Relaxed structures: Fm-3m Au(111) on P-3m1 Ba5Ta4O15(0001)

4 cells of Au(111) on 1 of Ba5Ta4O15(0001), with [01-1] along [11-20]; the film is strained by −0.6% and −0.6% in the plane and +0.9% along its normal. The learned potential PET-MAD placed the film on the substrate, for up to three pairs of terminations. DFT then relaxed up to 6 Å on each side of the interface, with the rest of the substrate held and the rest of the film rigid, and the same atoms of each slab alone.

The interface (Au20Ba10O30Ta8), relaxed in r2SCAN+rVV10:
68
Lattice="5.779 0 0 -2.8895 5.0047 0 0 0 48" pbc="T T F"
Ba 0.001 3.341 6.799
O 1.406 0.821 7.111
O 4.361 0.809 7.115
O 2.891 3.374 7.117
Ta 5.777 0.002 7.96
Ba 2.888 1.669 9.128
O -0.001 1.703 9.431
O -1.414 4.154 9.428
O 1.416 4.152 9.431
Ta 0 3.337 10.475
Ba 0 0 11.699
O 2.889 0 11.699
O -1.445 2.502 11.699
O 1.445 2.502 11.699
Ta 2.889 1.668 12.922
O 1.459 0.842 13.951
O 4.32 0.842 13.951
O 2.889 3.32 13.951
Ba 0 3.337 14.196
Ta 0 0 15.4
O 0 1.644 16.256
O -1.466 4.183 16.256
O 1.466 4.183 16.256
Ba 2.889 1.668 16.785
Ba 0 3.337 18.395
O 1.424 0.822 18.924
O 4.355 0.822 18.924
O 2.89 3.361 18.924
Ta 0 0 19.78
Ba 2.889 1.668 20.984
O 0 1.685 21.229
O -1.431 4.162 21.229
O 1.431 4.162 21.229
Ta 0 3.337 22.258
Ba 0 0 23.481
O 2.889 0 23.481
O -1.445 2.502 23.481
O 1.445 2.502 23.481
Ta 2.885 1.665 24.696
O 4.314 0.865 25.746
O 2.861 3.303 25.744
O 1.482 0.828 25.753
Ba -0.012 3.327 26.052
Ta 2.874 4.992 27.22
O 0.068 1.612 28.079
O -1.547 4.093 28.077
O 1.418 4.252 28.067
Ba 2.88 1.659 28.322
Au -0.43 1.303 31.22
Au -1.873 3.797 31.232
Au 1.014 3.803 31.192
Au 2.442 1.286 31.426
Au 2.374 4.65 33.647
Au 0.923 2.155 33.69
Au 3.841 2.156 33.705
Au -0.51 4.629 33.706
Au 0.887 0.499 36.057
Au 3.776 0.499 36.057
Au -0.558 3.002 36.057
Au 2.332 3.002 36.057
Au -0.554 1.331 38.452
Au 2.336 1.331 38.452
Au -1.999 3.834 38.452
Au 0.891 3.834 38.452
Au 0.89 2.167 40.906
Au 3.78 2.167 40.906
Au -0.555 4.67 40.906
Au 2.335 4.67 40.906

The strained slab of Fm-3m Au(111) alone (Au20), relaxed in r2SCAN+rVV10:
20
Lattice="5.779 0 0 -2.8895 5.0047 0 0 0 23.04" pbc="T T F"
Au -0.533 1.207 6.754
Au 2.356 1.207 6.754
Au -1.978 3.71 6.754
Au 0.912 3.71 6.754
Au 0.886 2.058 9.158
Au 3.776 2.058 9.158
Au -0.559 4.56 9.158
Au 2.331 4.56 9.157
Au 0.869 0.403 11.523
Au 3.758 0.403 11.523
Au -0.576 2.905 11.523
Au 2.313 2.905 11.523
Au -0.572 1.235 13.918
Au 2.317 1.235 13.918
Au -2.017 3.737 13.918
Au 0.872 3.737 13.918
Au 0.872 2.071 16.372
Au 3.762 2.071 16.372
Au -0.573 4.573 16.372
Au 2.317 4.573 16.372
